Relaxed structures from a DFT study of an adlayer of atomic Mo on Mo/Si-terminated tetragonal MoSi2(110)

They can include metastable forms and reference structures, such as a clean host or a free molecule. Learned potentials proposed many of the starting structures, and made any amorphous part.

A slab (Mo37Si56), relaxed in rev-vdW-DF2 with the first 42 atoms held:
93
Lattice="12.0174 0 0 -6.0044 10.4182 0 0 0 22.5" pbc="T T F"
Si 10.746 0.245 6
Mo 8.155 0.744 6
Si 5.564 1.243 6
Si 3.021 1.733 6
Mo 0.43 2.232 6
Si 9.857 2.732 6
Si 7.314 3.222 6
Mo 4.723 3.721 6
Si 2.132 4.22 6
Si -0.411 4.71 6
Mo -3.002 5.209 6
Si 6.424 5.708 6
Si 3.881 6.198 6
Mo 1.29 6.697 6
Si -1.301 7.197 6
Si -3.844 7.686 6
Mo 5.583 8.186 6
Si 2.992 8.685 6
Si 0.449 9.175 6
Mo -2.142 9.674 6
Si -4.733 10.173 6
Mo 0 0 8.274
Si 9.426 0.499 8.274
Si 6.884 0.989 8.274
Mo 4.293 1.488 8.274
Si 1.702 1.988 8.274
Si -0.841 2.477 8.274
Mo 8.585 2.977 8.274
Si 5.994 3.476 8.274
Si 3.451 3.966 8.274
Mo 0.86 4.465 8.274
Si -1.731 4.964 8.274
Si 7.744 5.454 8.274
Mo 5.153 5.953 8.274
Si 2.562 6.452 8.274
Si 0.019 6.942 8.274
Mo -2.572 7.441 8.274
Si 6.854 7.941 8.274
Si 4.312 8.431 8.274
Mo 1.721 8.93 8.274
Si -0.871 9.429 8.274
Si -3.413 9.919 8.274
Mo 8.167 0.75 10.545
Si 5.554 1.221 10.524
Mo 0.431 2.231 10.535
Si 9.885 2.754 10.548
Si 7.314 3.245 10.518
Mo 4.719 3.699 10.547
Si 2.118 4.193 10.549
Mo -3.006 5.222 10.515
Si 3.892 6.193 10.516
Mo 1.28 6.693 10.498
Mo 5.577 8.193 10.543
Si 2.986 8.691 10.539
Mo -2.129 9.682 10.535
Si 10.756 0.254 10.583
Si 3.007 1.72 10.606
Si -0.426 4.714 10.579
Si 6.433 5.728 10.581
Si -1.296 7.195 10.558
Si -3.846 7.697 10.561
Si 0.431 9.156 10.585
Si -4.734 10.168 10.592
Si 2.495 6.391 12.636
Si 6.894 1.082 12.693
Mo 8.555 3.042 12.733
Mo 0.905 4.435 12.731
Mo -2.567 7.454 12.694
Si 9.523 0.741 12.822
Mo 4.323 1.464 12.826
Si 5.988 3.411 12.751
Si 3.457 4.104 12.79
Si 7.812 5.568 12.842
Mo 5.12 5.986 12.802
Si 4.312 8.424 12.762
Mo 1.754 8.864 12.782
Mo 5.96 10.404 12.795
Si 1.644 1.857 12.866
Si -0.799 2.538 12.92
Si -1.725 4.995 12.874
Si 0.019 6.891 12.878
Si 6.925 8.007 12.929
Si -0.875 9.326 12.905
Si -3.392 9.894 12.869
Mo 3.271 9.707 14.72
Mo 6.531 0.015 14.806
Mo 2.877 2.943 14.769
Mo 6.72 4.39 14.802
Mo 8.096 1.746 14.941
Mo 3.135 7.071 14.9
Mo 5.374 7.637 14.957
Mo 5.283 2.385 15.155
Mo 4.349 4.94 15.268

A slab (Mo37Si56), relaxed in rev-vdW-DF2 with the first 42 atoms held:
93
Lattice="12.0174 0 0 -6.0044 10.4182 0 0 0 22.5" pbc="T T F"
Si 10.746 0.245 6
Mo 8.155 0.744 6
Si 5.564 1.243 6
Si 3.021 1.733 6
Mo 0.43 2.232 6
Si 9.857 2.732 6
Si 7.314 3.222 6
Mo 4.723 3.721 6
Si 2.132 4.22 6
Si -0.411 4.71 6
Mo -3.002 5.209 6
Si 6.424 5.708 6
Si 3.881 6.198 6
Mo 1.29 6.697 6
Si -1.301 7.197 6
Si -3.844 7.686 6
Mo 5.583 8.186 6
Si 2.992 8.685 6
Si 0.449 9.175 6
Mo -2.142 9.674 6
Si -4.733 10.173 6
Mo 0 0 8.274
Si 9.426 0.499 8.274
Si 6.884 0.989 8.274
Mo 4.293 1.488 8.274
Si 1.702 1.988 8.274
Si -0.841 2.477 8.274
Mo 8.585 2.977 8.274
Si 5.994 3.476 8.274
Si 3.451 3.966 8.274
Mo 0.86 4.465 8.274
Si -1.731 4.964 8.274
Si 7.744 5.454 8.274
Mo 5.153 5.953 8.274
Si 2.562 6.452 8.274
Si 0.019 6.942 8.274
Mo -2.572 7.441 8.274
Si 6.854 7.941 8.274
Si 4.312 8.431 8.274
Mo 1.721 8.93 8.274
Si -0.871 9.429 8.274
Si -3.413 9.919 8.274
Mo 8.164 0.761 10.547
Si 5.552 1.226 10.533
Si 7.324 3.239 10.533
Mo 4.722 3.704 10.533
Mo -2.998 5.214 10.52
Si 6.459 5.725 10.538
Si 3.879 6.214 10.5
Mo 1.284 6.687 10.518
Mo 5.585 8.19 10.511
Si 2.984 8.696 10.514
Mo -2.14 9.679 10.523
Si 10.74 0.253 10.601
Si 3.003 1.712 10.592
Mo 0.428 2.236 10.55
Si 9.878 2.741 10.577
Si 2.108 4.212 10.56
Si -0.416 4.721 10.595
Si -1.288 7.196 10.579
Si -3.847 7.696 10.578
Si 0.419 9.16 10.556
Si -4.741 10.155 10.589
Si 6.869 1.036 12.714
Si 3.476 4.061 12.683
Mo 5.175 6.023 12.68
Mo -2.555 7.451 12.715
Si 4.272 8.433 12.716
Mo 1.709 8.845 12.701
Mo 4.312 1.474 12.811
Si 1.631 1.818 12.846
Mo 8.537 3.034 12.762
Si 6.002 3.418 12.757
Mo 0.939 4.447 12.793
Si -1.719 4.988 12.849
Si 2.586 6.444 12.771
Mo 5.96 10.396 12.773
Si -0.81 2.53 12.922
Si 7.813 5.56 12.853
Si -0.895 9.359 12.901
Si -3.402 9.876 12.854
Si 9.476 0.679 12.959
Si 0.031 6.888 12.986
Si 6.869 7.986 12.994
Mo 2.772 2.976 14.675
Mo 6.382 4.649 14.821
Mo 3.782 5.314 14.941
Mo 3.241 9.478 14.852
Mo 0.634 10.306 14.868
Mo 7.926 1.754 14.978
Mo 4.967 7.407 14.964
Mo 1.987 7.473 15.02
Mo 5.213 2.627 15.133

A slab (Mo39Si56), relaxed in rev-vdW-DF2 with the first 42 atoms held:
95
Lattice="12.0174 0 0 -6.0044 10.4182 0 0 0 22.5" pbc="T T F"
Si 10.746 0.245 6
Mo 8.155 0.744 6
Si 5.564 1.243 6
Si 3.021 1.733 6
Mo 0.43 2.232 6
Si 9.857 2.732 6
Si 7.314 3.222 6
Mo 4.723 3.721 6
Si 2.132 4.22 6
Si -0.411 4.71 6
Mo -3.002 5.209 6
Si 6.424 5.708 6
Si 3.881 6.198 6
Mo 1.29 6.697 6
Si -1.301 7.197 6
Si -3.844 7.686 6
Mo 5.583 8.186 6
Si 2.992 8.685 6
Si 0.449 9.175 6
Mo -2.142 9.674 6
Si -4.733 10.173 6
Mo 0 0 8.274
Si 9.426 0.499 8.274
Si 6.884 0.989 8.274
Mo 4.293 1.488 8.274
Si 1.702 1.988 8.274
Si -0.841 2.477 8.274
Mo 8.585 2.977 8.274
Si 5.994 3.476 8.274
Si 3.451 3.966 8.274
Mo 0.86 4.465 8.274
Si -1.731 4.964 8.274
Si 7.744 5.454 8.274
Mo 5.153 5.953 8.274
Si 2.562 6.452 8.274
Si 0.019 6.942 8.274
Mo -2.572 7.441 8.274
Si 6.854 7.941 8.274
Si 4.312 8.431 8.274
Mo 1.721 8.93 8.274
Si -0.871 9.429 8.274
Si -3.413 9.919 8.274
Si 10.734 0.267 10.544
Mo 8.161 0.738 10.539
Si 5.573 1.224 10.511
Si 2.998 1.741 10.539
Mo 0.424 2.232 10.508
Mo 4.726 3.72 10.536
Mo -3.002 5.22 10.523
Mo 1.288 6.692 10.509
Mo 5.594 8.2 10.549
Si 2.997 8.681 10.528
Mo -2.147 9.68 10.541
Si 9.866 2.752 10.556
Si 7.321 3.232 10.551
Si 2.122 4.214 10.553
Si -0.428 4.715 10.575
Si 6.446 5.718 10.599
Si 3.877 6.186 10.56
Si -1.294 7.194 10.579
Si -3.833 7.698 10.585
Si 0.432 9.165 10.568
Si -4.716 10.175 10.57
Mo 4.301 1.452 12.686
Mo 0.882 4.427 12.719
Mo -2.56 7.464 12.741
Si 4.274 8.418 12.69
Mo 1.74 8.887 12.733
Mo 11.986 0.033 12.758
Si 6.857 0.973 12.807
Si 1.643 1.944 12.809
Si -0.848 2.522 12.828
Mo 8.558 2.975 12.756
Si 5.977 3.381 12.756
Si 3.438 4.015 12.818
Mo 5.13 5.946 12.801
Si 2.485 6.364 12.791
Si 9.456 0.608 12.855
Si -1.725 4.982 12.879
Si 7.841 5.521 12.938
Si 0.025 6.9 12.884
Si 6.896 7.846 12.886
Si -0.808 9.338 12.923
Si -3.361 9.942 12.959
Mo 6.697 4.355 14.844
Mo 4.306 9.71 14.833
Mo 3.114 2.655 14.851
Mo 3.471 7.387 14.851
Mo -5.149 9.318 14.877
Mo 8.166 1.558 14.97
Mo 1.027 9.929 14.974
Mo -1.626 10.376 15.011
Mo 5.484 2.09 15.118
Mo 4.321 4.798 15.213
Mo 5.841 7.089 15.23

A slab (Mo39Si56), relaxed in rev-vdW-DF2 with the first 42 atoms held:
95
Lattice="12.0174 0 0 -6.0044 10.4182 0 0 0 22.5" pbc="T T F"
Si 10.746 0.245 6
Mo 8.155 0.744 6
Si 5.564 1.243 6
Si 3.021 1.733 6
Mo 0.43 2.232 6
Si 9.857 2.732 6
Si 7.314 3.222 6
Mo 4.723 3.721 6
Si 2.132 4.22 6
Si -0.411 4.71 6
Mo -3.002 5.209 6
Si 6.424 5.708 6
Si 3.881 6.198 6
Mo 1.29 6.697 6
Si -1.301 7.197 6
Si -3.844 7.686 6
Mo 5.583 8.186 6
Si 2.992 8.685 6
Si 0.449 9.175 6
Mo -2.142 9.674 6
Si -4.733 10.173 6
Mo 0 0 8.274
Si 9.426 0.499 8.274
Si 6.884 0.989 8.274
Mo 4.293 1.488 8.274
Si 1.702 1.988 8.274
Si -0.841 2.477 8.274
Mo 8.585 2.977 8.274
Si 5.994 3.476 8.274
Si 3.451 3.966 8.274
Mo 0.86 4.465 8.274
Si -1.731 4.964 8.274
Si 7.744 5.454 8.274
Mo 5.153 5.953 8.274
Si 2.562 6.452 8.274
Si 0.019 6.942 8.274
Mo -2.572 7.441 8.274
Si 6.854 7.941 8.274
Si 4.312 8.431 8.274
Mo 1.721 8.93 8.274
Si -0.871 9.429 8.274
Si -3.413 9.919 8.274
Si 10.731 0.253 10.481
Mo 8.147 0.747 10.531
Si 5.554 1.24 10.527
Si 3.012 1.727 10.546
Mo 0.426 2.231 10.524
Mo 4.715 3.705 10.541
Mo 9.018 5.202 10.525
Si 6.45 5.707 10.533
Si 3.853 6.205 10.528
Mo 1.289 6.698 10.541
Mo 5.581 8.196 10.532
Si -4.703 10.159 10.514
Si 9.871 2.746 10.581
Si 7.313 3.235 10.553
Si 2.119 4.227 10.582
Si -0.414 4.708 10.596
Si -1.289 7.186 10.578
Si -3.837 7.678 10.57
Si 2.975 8.687 10.586
Si 0.458 9.167 10.621
Mo -2.122 9.672 10.555
Mo 5.15 5.969 12.65
Mo -0.004 0.064 12.653
Si 9.515 0.582 12.689
Si 6.839 1.061 12.737
Mo -2.597 7.423 12.728
Mo 4.293 1.477 12.784
Si 1.66 1.942 12.766
Mo 8.563 2.949 12.78
Si 6 3.439 12.831
Si 3.45 4 12.778
Mo 0.892 4.458 12.78
Si 4.275 8.318 12.811
Si -3.425 9.902 12.837
Si -1.739 4.981 12.863
Si 7.801 5.48 12.873
Si 0.037 6.909 12.873
Si 6.849 7.844 12.854
Mo 1.75 8.973 12.861
Si -0.887 9.272 12.895
Si -0.845 2.549 13.003
Si 2.529 6.492 12.955
Mo 8.292 1.132 14.803
Mo 4.232 9.796 14.801
Mo 5.918 0.149 14.865
Mo 2.781 2.689 14.879
Mo 6.292 4.81 14.881
Mo -4.829 9.233 14.935
Mo 0.291 1.069 14.958
Mo 3.894 5.278 14.951
Mo 5.37 7.435 15.036
Mo 3.323 0.359 15.177
Mo 5.224 2.519 15.211

A slab (Mo39Si56), relaxed in rev-vdW-DF2 with the first 42 atoms held:
95
Lattice="12.0174 0 0 -6.0044 10.4182 0 0 0 22.5" pbc="T T F"
Si 10.746 0.245 6
Mo 8.155 0.744 6
Si 5.564 1.243 6
Si 3.021 1.733 6
Mo 0.43 2.232 6
Si 9.857 2.732 6
Si 7.314 3.222 6
Mo 4.723 3.721 6
Si 2.132 4.22 6
Si -0.411 4.71 6
Mo -3.002 5.209 6
Si 6.424 5.708 6
Si 3.881 6.198 6
Mo 1.29 6.697 6
Si -1.301 7.197 6
Si -3.844 7.686 6
Mo 5.583 8.186 6
Si 2.992 8.685 6
Si 0.449 9.175 6
Mo -2.142 9.674 6
Si -4.733 10.173 6
Mo 0 0 8.274
Si 9.426 0.499 8.274
Si 6.884 0.989 8.274
Mo 4.293 1.488 8.274
Si 1.702 1.988 8.274
Si -0.841 2.477 8.274
Mo 8.585 2.977 8.274
Si 5.994 3.476 8.274
Si 3.451 3.966 8.274
Mo 0.86 4.465 8.274
Si -1.731 4.964 8.274
Si 7.744 5.454 8.274
Mo 5.153 5.953 8.274
Si 2.562 6.452 8.274
Si 0.019 6.942 8.274
Mo -2.572 7.441 8.274
Si 6.854 7.941 8.274
Si 4.312 8.431 8.274
Mo 1.721 8.93 8.274
Si -0.871 9.429 8.274
Si -3.413 9.919 8.274
Si 10.725 0.266 10.545
Si 5.584 1.219 10.505
Si 3 1.747 10.513
Mo 0.426 2.233 10.506
Si 7.322 3.231 10.547
Mo 4.726 3.726 10.526
Mo -3.001 5.209 10.521
Mo 1.291 6.689 10.517
Si 2.982 8.678 10.545
Mo -2.152 9.671 10.517
Si -4.72 10.177 10.541
Mo 8.161 0.742 10.551
Si 9.868 2.74 10.562
Si 2.136 4.219 10.565
Si -0.425 4.714 10.57
Si 6.439 5.717 10.593
Si 3.873 6.183 10.586
Si -1.288 7.197 10.579
Si -3.835 7.688 10.574
Mo 5.587 8.2 10.567
Si 0.421 9.164 10.581
Mo 4.301 1.447 12.634
Mo -0.015 0.045 12.737
Si 5.971 3.394 12.713
Mo 0.87 4.431 12.703
Mo -2.572 7.455 12.723
Si 4.283 8.447 12.732
Si 6.865 0.957 12.827
Si 1.663 1.966 12.79
Si -0.84 2.525 12.842
Mo 8.572 2.99 12.783
Mo 5.145 5.922 12.817
Mo 1.714 8.894 12.763
Si -3.376 9.961 12.839
Si 9.438 0.518 12.931
Si 3.413 3.949 12.912
Si -1.725 4.99 12.869
Si 7.824 5.513 12.92
Si 2.485 6.368 12.87
Si 0.014 6.912 12.861
Si 6.917 7.873 12.866
Si -0.847 9.35 13.072
Mo 3.081 2.332 14.937
Mo 6.629 4.33 14.891
Mo 3.711 7.395 14.914
Mo -4.949 9.41 14.867
Mo 4.63 9.73 14.943
Mo 3.917 0.021 15.031
Mo 8.513 1.715 15.007
Mo 5.584 1.918 14.954
Mo 1.476 10.123 14.984
Mo 4.377 4.725 15.23
Mo 6.066 7.055 15.183

A slab (Mo39Si56), relaxed in rev-vdW-DF2 with the first 42 atoms held:
95
Lattice="12.0174 0 0 -6.0044 10.4182 0 0 0 22.5" pbc="T T F"
Si 10.746 0.245 6
Mo 8.155 0.744 6
Si 5.564 1.243 6
Si 3.021 1.733 6
Mo 0.43 2.232 6
Si 9.857 2.732 6
Si 7.314 3.222 6
Mo 4.723 3.721 6
Si 2.132 4.22 6
Si -0.411 4.71 6
Mo -3.002 5.209 6
Si 6.424 5.708 6
Si 3.881 6.198 6
Mo 1.29 6.697 6
Si -1.301 7.197 6
Si -3.844 7.686 6
Mo 5.583 8.186 6
Si 2.992 8.685 6
Si 0.449 9.175 6
Mo -2.142 9.674 6
Si -4.733 10.173 6
Mo 0 0 8.274
Si 9.426 0.499 8.274
Si 6.884 0.989 8.274
Mo 4.293 1.488 8.274
Si 1.702 1.988 8.274
Si -0.841 2.477 8.274
Mo 8.585 2.977 8.274
Si 5.994 3.476 8.274
Si 3.451 3.966 8.274
Mo 0.86 4.465 8.274
Si -1.731 4.964 8.274
Si 7.744 5.454 8.274
Mo 5.153 5.953 8.274
Si 2.562 6.452 8.274
Si 0.019 6.942 8.274
Mo -2.572 7.441 8.274
Si 6.854 7.941 8.274
Si 4.312 8.431 8.274
Mo 1.721 8.93 8.274
Si -0.871 9.429 8.274
Si -3.413 9.919 8.274
Mo 8.17 0.754 10.541
Si 5.574 1.24 10.507
Mo 0.424 2.233 10.536
Si 7.316 3.235 10.545
Mo 4.716 3.713 10.539
Mo -3 5.218 10.516
Si 6.447 5.712 10.527
Si 3.864 6.206 10.515
Mo 1.279 6.695 10.528
Mo 5.593 8.203 10.524
Si 2.987 8.686 10.519
Mo -2.139 9.678 10.543
Si 10.73 0.261 10.556
Si 2.999 1.735 10.565
Si 9.878 2.747 10.568
Si 2.123 4.227 10.583
Si -0.413 4.716 10.584
Si -1.296 7.196 10.597
Si -3.846 7.691 10.594
Si 0.424 9.169 10.566
Si -4.747 10.168 10.569
Si 6.896 1.045 12.722
Mo 4.354 1.463 12.745
Mo 8.565 3.02 12.745
Mo 5.139 5.978 12.662
Si 4.265 8.39 12.716
Mo 1.714 8.836 12.72
Si -3.369 9.983 12.748
Si 6.019 3.481 12.824
Si 3.446 3.963 12.808
Mo 0.892 4.457 12.761
Si -1.722 4.99 12.83
Si 7.802 5.469 12.849
Mo -2.595 7.441 12.765
Mo 5.998 10.405 12.804
Si 9.466 0.638 12.93
Si 1.573 1.942 12.888
Si -0.844 2.53 12.909
Si 2.575 6.419 12.857
Si 0.029 6.886 12.952
Si 6.864 7.759 12.987
Si -0.88 9.304 13.001
Mo -4.723 9.464 14.702
Mo 2.879 2.636 14.877
Mo 3.372 9.51 14.903
Mo 0.66 10.268 14.89
Mo 3.745 0.333 14.996
Mo 7.905 1.8 15.008
Mo 6.218 4.858 14.975
Mo 3.844 5.427 14.967
Mo 5.147 7.606 14.989
Mo 1.986 7.66 15.089
Mo 5.396 2.56 15.166

A slab (Mo42Si56), relaxed in rev-vdW-DF2 with the first 42 atoms held:
98
Lattice="12.0174 0 0 -6.0044 10.4182 0 0 0 22.5" pbc="T T F"
Si 10.746 0.245 6
Mo 8.155 0.744 6
Si 5.564 1.243 6
Si 3.021 1.733 6
Mo 0.43 2.232 6
Si 9.857 2.732 6
Si 7.314 3.222 6
Mo 4.723 3.721 6
Si 2.132 4.22 6
Si -0.411 4.71 6
Mo -3.002 5.209 6
Si 6.424 5.708 6
Si 3.881 6.198 6
Mo 1.29 6.697 6
Si -1.301 7.197 6
Si -3.844 7.686 6
Mo 5.583 8.186 6
Si 2.992 8.685 6
Si 0.449 9.175 6
Mo -2.142 9.674 6
Si -4.733 10.173 6
Mo 0 0 8.274
Si 9.426 0.499 8.274
Si 6.884 0.989 8.274
Mo 4.293 1.488 8.274
Si 1.702 1.988 8.274
Si -0.841 2.477 8.274
Mo 8.585 2.977 8.274
Si 5.994 3.476 8.274
Si 3.451 3.966 8.274
Mo 0.86 4.465 8.274
Si -1.731 4.964 8.274
Si 7.744 5.454 8.274
Mo 5.153 5.953 8.274
Si 2.562 6.452 8.274
Si 0.019 6.942 8.274
Mo -2.572 7.441 8.274
Si 6.854 7.941 8.274
Si 4.312 8.431 8.274
Mo 1.721 8.93 8.274
Si -0.871 9.429 8.274
Si -3.413 9.919 8.274
Si 10.725 0.243 10.518
Mo 0.429 2.234 10.541
Mo 4.73 3.712 10.546
Si 2.154 4.201 10.522
Si -0.417 4.72 10.492
Mo -3.003 5.216 10.527
Si 6.423 5.719 10.531
Mo 1.296 6.682 10.52
Si -3.84 7.703 10.549
Mo 5.58 8.174 10.535
Mo -2.144 9.677 10.527
Mo 8.142 0.749 10.554
Si 5.558 1.232 10.579
Si 3.019 1.725 10.596
Si 9.844 2.735 10.569
Si 7.32 3.222 10.585
Si 3.877 6.187 10.553
Si -1.28 7.209 10.585
Si 2.993 8.683 10.559
Si 0.434 9.154 10.559
Si -4.716 10.172 10.554
Mo 11.984 0.025 12.69
Mo 0.87 4.538 12.671
Si -1.648 5.086 12.697
Mo 1.753 8.899 12.749
Si 6.841 0.795 12.798
Mo 4.31 1.467 12.799
Si -0.853 2.42 12.801
Mo 8.605 3.077 12.839
Si 5.99 3.453 12.757
Si 7.73 5.561 12.774
Mo 5.17 5.931 12.79
Si 2.55 6.409 12.809
Mo -2.592 7.433 12.764
Si 6.882 7.974 12.81
Si 4.315 8.462 12.797
Si 9.451 0.518 12.92
Si 1.703 1.886 12.924
Si 3.426 3.955 12.857
Si -0.894 9.393 12.886
Si -3.349 9.942 12.895
Si 0.021 6.994 13.015
Mo 6.535 2.081 14.787
Mo -0.94 3.915 14.818
Mo 6.805 4.552 14.924
Mo -2.82 5.571 14.907
Mo 3.75 7.201 14.941
Mo 2.049 3.324 14.969
Mo 1.211 5.591 14.991
Mo -4.881 9.386 14.969
Mo 2.161 10.187 15.031
Mo 0.087 1.515 15.062
Mo 6.29 7.009 15.123
Mo 4.731 9.64 15.108
Mo 9.123 1.906 15.162
Mo 4.237 4.791 15.197

A slab (Mo42Si56), relaxed in rev-vdW-DF2 with the first 42 atoms held:
98
Lattice="12.0174 0 0 -6.0044 10.4182 0 0 0 22.5" pbc="T T F"
Si 10.746 0.245 6
Mo 8.155 0.744 6
Si 5.564 1.243 6
Si 3.021 1.733 6
Mo 0.43 2.232 6
Si 9.857 2.732 6
Si 7.314 3.222 6
Mo 4.723 3.721 6
Si 2.132 4.22 6
Si -0.411 4.71 6
Mo -3.002 5.209 6
Si 6.424 5.708 6
Si 3.881 6.198 6
Mo 1.29 6.697 6
Si -1.301 7.197 6
Si -3.844 7.686 6
Mo 5.583 8.186 6
Si 2.992 8.685 6
Si 0.449 9.175 6
Mo -2.142 9.674 6
Si -4.733 10.173 6
Mo 0 0 8.274
Si 9.426 0.499 8.274
Si 6.884 0.989 8.274
Mo 4.293 1.488 8.274
Si 1.702 1.988 8.274
Si -0.841 2.477 8.274
Mo 8.585 2.977 8.274
Si 5.994 3.476 8.274
Si 3.451 3.966 8.274
Mo 0.86 4.465 8.274
Si -1.731 4.964 8.274
Si 7.744 5.454 8.274
Mo 5.153 5.953 8.274
Si 2.562 6.452 8.274
Si 0.019 6.942 8.274
Mo -2.572 7.441 8.274
Si 6.854 7.941 8.274
Si 4.312 8.431 8.274
Mo 1.721 8.93 8.274
Si -0.871 9.429 8.274
Si -3.413 9.919 8.274
Si 10.713 0.235 10.51
Mo 8.152 0.747 10.545
Si 5.579 1.218 10.515
Si 3.007 1.741 10.496
Mo 0.428 2.25 10.507
Si 9.852 2.743 10.536
Mo 4.725 3.727 10.539
Mo -2.99 5.217 10.544
Si 6.423 5.713 10.547
Mo 1.293 6.692 10.543
Mo 5.575 8.166 10.549
Mo -2.144 9.678 10.504
Si -4.716 10.158 10.503
Si 7.326 3.226 10.566
Si 2.14 4.225 10.591
Si -0.401 4.718 10.57
Si 3.863 6.191 10.595
Si -1.285 7.223 10.59
Si -3.835 7.693 10.577
Si 2.976 8.682 10.584
Si 0.431 9.174 10.606
Mo -0.002 0.014 12.634
Mo 4.255 1.431 12.65
Si 1.694 1.912 12.744
Si -0.863 2.348 12.718
Si 5.963 3.36 12.725
Si 6.855 0.99 12.838
Mo 8.637 3.014 12.809
Mo 0.836 4.447 12.805
Si -1.647 5.131 12.791
Si 7.733 5.531 12.812
Mo 5.168 5.914 12.805
Mo -2.592 7.448 12.77
Si 4.303 8.442 12.79
Mo 1.721 8.944 12.829
Si -3.411 9.938 12.818
Si 3.412 3.975 12.905
Si 2.49 6.397 12.949
Si 0.046 6.977 12.9
Si 6.883 7.944 12.861
Si 9.419 0.526 12.983
Si -0.883 9.397 13.056
Mo -1.115 3.657 14.761
Mo 2.853 2.427 14.92
Mo 6.63 4.295 14.891
Mo -2.971 5.181 14.949
Mo 0.334 1.471 14.953
Mo 5.621 1.875 14.986
Mo 3.861 7.281 15.006
Mo -4.862 9.456 14.956
Mo 4.638 9.829 14.982
Mo 3.8 0.174 15.073
Mo 1.537 10.384 15.054
Mo 8.921 1.878 15.165
Mo 4.271 4.82 15.219
Mo 6.23 6.979 15.153

A slab (Mo42Si56), relaxed in rev-vdW-DF2 with the first 42 atoms held:
98
Lattice="12.0174 0 0 -6.0044 10.4182 0 0 0 22.5" pbc="T T F"
Si 10.746 0.245 6
Mo 8.155 0.744 6
Si 5.564 1.243 6
Si 3.021 1.733 6
Mo 0.43 2.232 6
Si 9.857 2.732 6
Si 7.314 3.222 6
Mo 4.723 3.721 6
Si 2.132 4.22 6
Si -0.411 4.71 6
Mo -3.002 5.209 6
Si 6.424 5.708 6
Si 3.881 6.198 6
Mo 1.29 6.697 6
Si -1.301 7.197 6
Si -3.844 7.686 6
Mo 5.583 8.186 6
Si 2.992 8.685 6
Si 0.449 9.175 6
Mo -2.142 9.674 6
Si -4.733 10.173 6
Mo 0 0 8.274
Si 9.426 0.499 8.274
Si 6.884 0.989 8.274
Mo 4.293 1.488 8.274
Si 1.702 1.988 8.274
Si -0.841 2.477 8.274
Mo 8.585 2.977 8.274
Si 5.994 3.476 8.274
Si 3.451 3.966 8.274
Mo 0.86 4.465 8.274
Si -1.731 4.964 8.274
Si 7.744 5.454 8.274
Mo 5.153 5.953 8.274
Si 2.562 6.452 8.274
Si 0.019 6.942 8.274
Mo -2.572 7.441 8.274
Si 6.854 7.941 8.274
Si 4.312 8.431 8.274
Mo 1.721 8.93 8.274
Si -0.871 9.429 8.274
Si -3.413 9.919 8.274
Si 10.729 0.261 10.522
Mo 8.147 0.734 10.526
Si 5.579 1.232 10.51
Si 3.006 1.754 10.519
Mo 0.423 2.245 10.525
Mo 4.723 3.728 10.543
Si 6.433 5.714 10.54
Mo 1.287 6.691 10.524
Mo 5.585 8.184 10.535
Si 2.994 8.682 10.525
Mo -2.142 9.68 10.511
Si -4.717 10.174 10.51
Si 9.855 2.73 10.596
Si 7.321 3.222 10.56
Si 2.133 4.216 10.608
Si -0.418 4.702 10.618
Mo -2.993 5.212 10.577
Si 3.853 6.199 10.568
Si -1.284 7.2 10.553
Si -3.849 7.686 10.571
Si 0.423 9.169 10.551
Mo 0.033 0.051 12.672
Si 6.847 0.888 12.737
Mo 4.293 1.413 12.673
Mo 5.145 5.96 12.74
Si 4.338 8.535 12.725
Mo 1.732 8.904 12.748
Si 1.725 1.978 12.8
Mo 8.567 2.928 12.824
Si 6.01 3.539 12.787
Mo 0.851 4.457 12.802
Si 0.053 6.95 12.849
Mo -2.589 7.488 12.762
Si -3.404 9.978 12.774
Si -0.846 2.407 12.879
Si -1.677 5.136 12.945
Si 7.714 5.448 12.883
Si 2.501 6.377 12.864
Si 6.857 7.903 12.888
Si 9.453 0.483 12.977
Si 3.463 4.048 12.987
Si -0.861 9.38 12.961
Mo 6.147 2.07 14.812
Mo 3.686 7.568 14.818
Mo 2.983 2.53 14.942
Mo -1.662 3.679 14.9
Mo -4.603 9.323 14.912
Mo 1.707 10.078 14.949
Mo 3.929 0.333 14.961
Mo 0.52 1.315 15.046
Mo -3.346 6.509 15.004
Mo 5.199 4.455 15.076
Mo 4.794 9.784 15.079
Mo 7.894 4.231 15.183
Mo 6.101 6.891 15.174
Mo 9.116 1.548 15.269
